Relaxed surfaces of MoBO3 (R-3c)

Miller indices refer to the conventional cell with roughly a = 4.7 Å, c = 15.1 Å. A slab's termination, or an adsorbate's site, needn't be the most stable one. Unless it was free, the lattice is the bulk crystal's, which may come from another functional.

A (10-14) slab (8 B, 8 Mo and 24 O atoms), relaxed in r2SCAN:
40
Lattice="4.7982 0 0 0 7.4753 0 0 0 24.5706" pbc="T T F"
O 1.648 3.317 7.354
O 3.151 7.055 7.354
O 1.04 0.502 8.026
O 3.758 4.24 8.026
B 2.437 0.465 8.072
B 2.361 4.203 8.072
Mo 0.032 2.382 8.158
Mo 4.766 6.12 8.158
O 3.088 1.368 8.924
O 1.711 5.106 8.924
O 0.681 2.642 10.088
O 4.117 6.38 10.088
Mo 2.403 1.657 10.875
O 3.423 3.533 10.883
B 4.793 3.538 10.891
Mo 2.396 5.394 10.875
B 0.005 7.275 10.891
O 1.375 7.27 10.883
O 4.102 0.667 11.688
O 0.696 4.405 11.688
O 1.703 1.956 12.883
O 3.095 5.694 12.883
Mo 0.003 0.967 13.696
B 2.404 2.824 13.679
O 3.774 2.828 13.688
Mo 4.795 4.704 13.696
O 1.024 6.566 13.688
B 2.394 6.561 13.679
O 1.718 3.719 14.483
O 3.081 7.457 14.483
O 0.688 1.255 15.646
O 4.11 4.993 15.646
Mo 2.431 0.241 16.413
Mo 2.367 3.978 16.413
O 3.439 2.121 16.545
B 0.038 2.158 16.499
O 1.359 5.859 16.545
B 4.761 5.896 16.499
O 0.752 3.043 17.217
O 4.047 6.781 17.217

A (10-17) slab (24 B, 24 Mo and 72 O atoms, net moment 0.1 μB), relaxed in r2SCAN:
120
Lattice="9.5558 0 0 -2.4356 10.9223 0 0 0 26.236" pbc="T T F"
O 5.826 8.625 7.034
O -1.44 8.078 7.257
O 2.995 8.091 7.385
B 7.119 8.948 7.52
B 2.3 9.163 7.845
O 0.942 9.097 7.993
Mo 5.013 10.273 8.038
O 7.155 10.128 8.221
O 1.592 4.641 8.314
O 6.376 4.646 8.337
Mo 4.688 7.575 8.339
O 2.937 10.32 8.288
Mo -0.021 7.502 8.397
O -1.052 5.673 8.763
B 2.291 5.67 8.814
O 3.674 5.737 8.809
B 7.097 5.682 8.792
O 7.823 1.038 9.228
O 3.071 1.015 9.275
Mo -0.004 3.908 9.339
Mo 4.736 3.95 9.327
O 6.481 6.817 9.327
O 1.592 6.732 9.441
O 0.97 2.065 9.681
B 2.373 2.051 9.734
O 5.732 2.102 9.654
B 7.104 2.094 9.73
Mo 4.73 0.256 10.145
O -0.724 8.295 10.132
Mo 0.003 0.231 10.182
O 4.053 8.212 10.235
O 7.799 3.129 10.318
O 3.003 3.166 10.31
B 4.719 9.33 10.734
B -0.028 9.365 10.7
O 1.336 9.348 10.753
O 6.102 9.351 10.759
O 0.612 4.682 11.149
O 5.415 4.699 11.117
Mo 2.321 7.529 11.235
Mo 7.117 7.555 11.192
O -0.759 10.376 11.256
O 4.013 10.371 11.267
B -0.081 5.742 11.706
O 3.353 5.736 11.704
O 8.106 5.736 11.688
B 4.725 5.755 11.686
O 4.056 1.021 12.047
O 8.879 1.036 12.026
Mo 2.349 3.91 12.141
Mo 7.121 3.903 12.145
O 5.429 6.794 12.235
O 0.609 6.791 12.263
B -0.018 2.097 12.601
O 1.359 2.103 12.613
B 4.743 2.079 12.582
O 6.125 2.086 12.579
Mo 2.361 0.293 13.103
Mo 7.161 0.293 13.084
O 4.068 3.151 13.122
O 3.006 8.33 13.074
O -1.765 8.366 13.078
O 8.836 3.142 13.16
O 0.95 9.414 13.624
B 2.33 9.413 13.59
O 5.717 9.408 13.617
B 7.093 9.42 13.625
O 1.648 4.713 14.005
O 6.447 4.72 13.997
Mo -0.067 7.621 14.112
Mo 4.723 7.598 14.089
O 3.025 10.481 14.093
O -1.796 10.489 14.179
O -1.047 5.779 14.563
B 2.345 5.759 14.551
O 3.716 5.772 14.551
B 7.138 5.768 14.551
O 3.057 1.137 14.928
O 7.853 1.113 14.955
Mo -0.054 3.958 15.035
Mo 4.731 3.953 14.988
O 1.651 6.817 15.116
O 6.448 6.834 15.1
O 5.752 2.137 15.478
B 7.122 2.132 15.507
O 0.972 2.158 15.476
B 2.349 2.166 15.472
O 4.058 8.351 15.913
Mo 4.802 0.286 15.984
O 3.014 3.259 16.032
O -0.76 8.448 15.951
Mo -0.022 0.353 16.05
O 7.799 3.208 16.066
O 1.343 9.408 16.536
O 6.106 9.443 16.547
B -0.029 9.462 16.532
B 4.707 9.461 16.477
O 5.334 4.764 16.797
O 0.593 4.737 16.9
Mo 2.315 7.57 16.907
Mo 7.049 7.592 16.916
O 4.014 10.513 16.909
O -0.695 10.553 17.072
B 4.708 5.837 17.412
O 3.31 5.764 17.494
O 8.114 5.841 17.478
B -0.055 5.86 17.455
Mo 7.028 3.99 17.815
O 4.143 0.93 17.857
Mo 2.281 3.944 17.861
O 0.677 6.894 17.907
O 5.412 6.872 17.898
O 0.028 1.267 18.024
Mo 2.175 1.327 18.267
B 4.649 2.096 18.462
O 5.892 2.494 18.472
B -0.117 2.461 18.715
O 3.563 2.756 19.043
O 8.432 3.243 18.993
O 1.176 2.864 19.173

A (01-12) slab (8 B, 8 Mo and 24 O atoms), relaxed in r2SCAN:
40
Lattice="4.7982 0 0 0 5.7564 0 0 0 29.0906" pbc="T T F"
O 1.289 1.951 7.506
B 2.563 1.9 7.878
O 3.404 3.046 8.05
O 3.221 0.735 8.302
Mo 0.018 1.857 9.096
Mo 2.46 4.63 9.073
O 0.788 5.723 9.865
O 1.65 2.933 10.025
O 3.455 5.105 10.833
B 0.047 5.145 10.876
O 3.73 2.217 10.962
B 2.365 2.278 10.997
O 1.67 1.674 12.021
O 0.669 4.599 11.976
Mo 4.774 2.713 12.743
Mo 2.4 5.577 12.705
O 4.097 0.847 13.494
O 3.067 3.726 13.496
B 0.004 0.268 14.524
O 1.381 0.259 14.512
O 1.009 3.167 14.563
B 2.386 3.158 14.55
O 3.091 2.579 15.58
O 4.121 5.456 15.578
Mo 2.415 0.713 16.331
Mo 4.788 3.605 16.37
O 0.72 1.752 17.054
O 1.722 4.583 17.099
B 0.026 1.148 18.077
O 3.458 1.209 18.113
B 2.343 4.038 18.198
O 3.733 4.078 18.242
O 0.741 0.493 19.049
O 1.601 3.46 19.21
Mo 2.372 1.57 19.978
Mo 4.728 4.553 20.002
O 3.968 2.691 20.772
O 3.784 0.38 21.024
B 4.625 1.527 21.197
O 1.102 1.475 21.569
